Relaxed crystal structures

Cs2PdI2Br4 (I4/mmm), relaxed in r2SCAN+rVV10:
{"group": "I4/mmm", "cell": {"a": 7.972, "c": 9.899}, "sites": [["Cs", "4d", 0, 0.5, 0.25], ["Pd", "2a", 0, 0, 0], ["Br", "8h", 0.2216, 0.2216, 0], ["I", "4e", 0, 0, 0.2729]]}

Cs2GeI2Br4 (I4/mmm), relaxed in r2SCAN+rVV10:
{"group": "I4/mmm", "cell": {"a": 7.902, "c": 10.408}, "sites": [["Cs", "4d", 0, 0.5, 0.25], ["Ge", "2a", 0, 0, 0], ["Br", "8h", 0.2253, 0.2253, 0], ["I", "4e", 0, 0, 0.2618]]}

Cs2NiI2Br4 (I4/mmm), relaxed in r2SCAN+rVV10:
{"group": "I4/mmm", "cell": {"a": 8.291, "c": 8.898}, "sites": [["Cs", "4d", 0, 0.5, 0.25], ["Ni", "2a", 0, 0, 0], ["Br", "8h", 0.1994, 0.1994, 0], ["I", "4e", 0, 0, 0.338]]}
